Relaxed surfaces of Ba5Ta4O14 (C2/m)

Miller indices refer to the conventional cell with roughly a = 11.5 Å, b = 11.5 Å, c = 11.2 Å, beta = 104.9°. A slab's termination, or an adsorbate's site, needn't be the most stable one. Unless it was free, the lattice is the bulk crystal's, which may come from another functional.

A (001) slab (10 Ba, 28 O and 8 Ta atoms), relaxed in RPBE:
46
Lattice="8.2534 0 0 0.0145 8.2534 0 0 0 24.0267" pbc="T T F"
Ba 4.121 0 7.867
Ba 0.007 4.121 7.867
Ba 4.133 4.126 7.891
O 2.208 2.204 7.979
O 6.056 2.205 7.978
O 6.059 6.048 7.977
O 2.216 6.052 7.978
O 2.096 0 9.925
Ta 2.046 2.042 9.872
Ta 6.214 2.041 9.87
O 0.004 2.096 9.925
Ta 2.052 6.211 9.87
Ta 6.221 6.21 9.868
O 8.263 6.157 9.925
O 6.172 8.252 9.925
O 4.131 2.047 10.01
O 2.054 4.127 10.01
O 6.213 4.127 10.011
O 4.138 6.206 10.011
Ba 0 0 12.013
Ba 4.127 0 12.013
O 2.035 2.032 12.012
O 6.227 2.03 12.013
Ba 0.007 4.127 12.013
Ba 4.134 4.127 12.013
O 2.041 6.223 12.013
O 6.233 6.222 12.015
O 4.13 2.048 14.016
O 2.055 4.127 14.016
O 6.214 4.126 14.017
O 4.137 6.207 14.017
O 2.096 0.001 14.102
O 6.158 0 14.102
O 0.005 2.096 14.102
O 0.011 6.158 14.102
Ta 2.047 2.043 14.159
Ta 6.216 2.043 14.157
Ta 2.054 6.212 14.157
Ta 6.222 6.211 14.154
O 2.209 2.205 16.049
O 6.052 2.202 16.049
O 2.212 6.048 16.049
O 6.06 6.049 16.048
Ba 4.135 4.128 16.136
Ba 4.133 0 16.16
Ba 0.007 4.133 16.16

A (001) slab with H added as an adsorbate (10 Ba, 1 H, 28 O and 8 Ta atoms), relaxed in RPBE with the first 27 atoms held:
47
Lattice="8.2534 0 0 0.0145 8.2534 0 0 0 24.0267" pbc="T T F"
Ba 4.121 0 6.617
Ba 0.007 4.121 6.617
Ba 4.133 4.126 6.641
O 2.208 2.204 6.729
O 6.056 2.205 6.728
O 6.059 6.048 6.727
O 2.216 6.052 6.728
Ta 2.046 2.042 8.622
Ta 6.214 2.041 8.62
Ta 2.052 6.211 8.62
Ta 6.221 6.21 8.618
O 2.096 0 8.675
O 0.004 2.096 8.675
O 8.263 6.157 8.675
O 6.172 8.252 8.675
O 4.131 2.047 8.76
O 2.054 4.127 8.76
O 6.213 4.127 8.761
O 4.138 6.206 8.761
Ba 0 0 10.763
Ba 4.127 0 10.763
O 2.035 2.032 10.762
O 6.227 2.03 10.763
Ba 0.007 4.127 10.763
Ba 4.134 4.127 10.763
O 2.041 6.223 10.763
O 6.233 6.222 10.765
O 2.046 4.132 12.735
O 6.224 4.131 12.737
O 4.136 6.193 12.73
O 4.13 2.048 12.824
O 0.004 2.079 12.784
Ta 2.046 2.035 12.903
Ta 6.219 2.035 12.902
O 8.263 6.151 12.881
O 2.116 8.249 12.858
O 6.167 8.249 12.858
Ta 2.087 6.196 12.952
Ta 6.192 6.196 12.95
O 2.08 2.255 14.771
O 6.181 2.252 14.77
O 2.231 6.015 14.824
O 6.04 6.018 14.823
Ba 0.008 4.097 14.905
Ba 4.137 0.147 15.183
Ba 4.134 3.971 15.19
H 4.134 2.005 16.947

A (001) slab with H added as an adsorbate (10 Ba, 1 H, 28 O and 8 Ta atoms), relaxed in RPBE with the first 27 atoms held:
47
Lattice="8.2534 0 0 0.0145 8.2534 0 0 0 24.0267" pbc="T T F"
Ba 4.121 0 6.617
Ba 0.007 4.121 6.617
Ba 4.133 4.126 6.641
O 2.208 2.204 6.729
O 6.056 2.205 6.728
O 6.059 6.048 6.727
O 2.216 6.052 6.728
Ta 2.046 2.042 8.622
Ta 6.214 2.041 8.62
Ta 2.052 6.211 8.62
Ta 6.221 6.21 8.618
O 2.096 0 8.675
O 0.004 2.096 8.675
O 8.263 6.157 8.675
O 6.172 8.252 8.675
O 4.131 2.047 8.76
O 2.054 4.127 8.76
O 6.213 4.127 8.761
O 4.138 6.206 8.761
Ba 0 0 10.763
Ba 4.127 0 10.763
O 2.035 2.032 10.762
O 6.227 2.03 10.763
Ba 0.007 4.127 10.763
Ba 4.134 4.127 10.763
O 2.041 6.223 10.763
O 6.233 6.222 10.765
O 4.127 2.034 12.746
O 2.041 4.124 12.746
O 6.154 0.003 12.83
O 6.226 4.124 12.776
O 0.014 6.154 12.83
O 4.135 6.219 12.776
O 2.101 -0.001 12.865
O 0.003 2.101 12.865
Ta 6.205 2.052 12.929
Ta 2.063 6.201 12.929
Ta 6.22 6.209 12.895
Ta 2.061 2.058 12.956
O 2.21 2.206 14.822
O 6.037 2.157 14.804
O 2.167 6.033 14.804
O 6.112 6.101 14.767
Ba 8.199 4.217 15.033
Ba 4.231 8.192 15.033
Ba 4.162 4.155 15.22
H 4.875 4.867 17.437
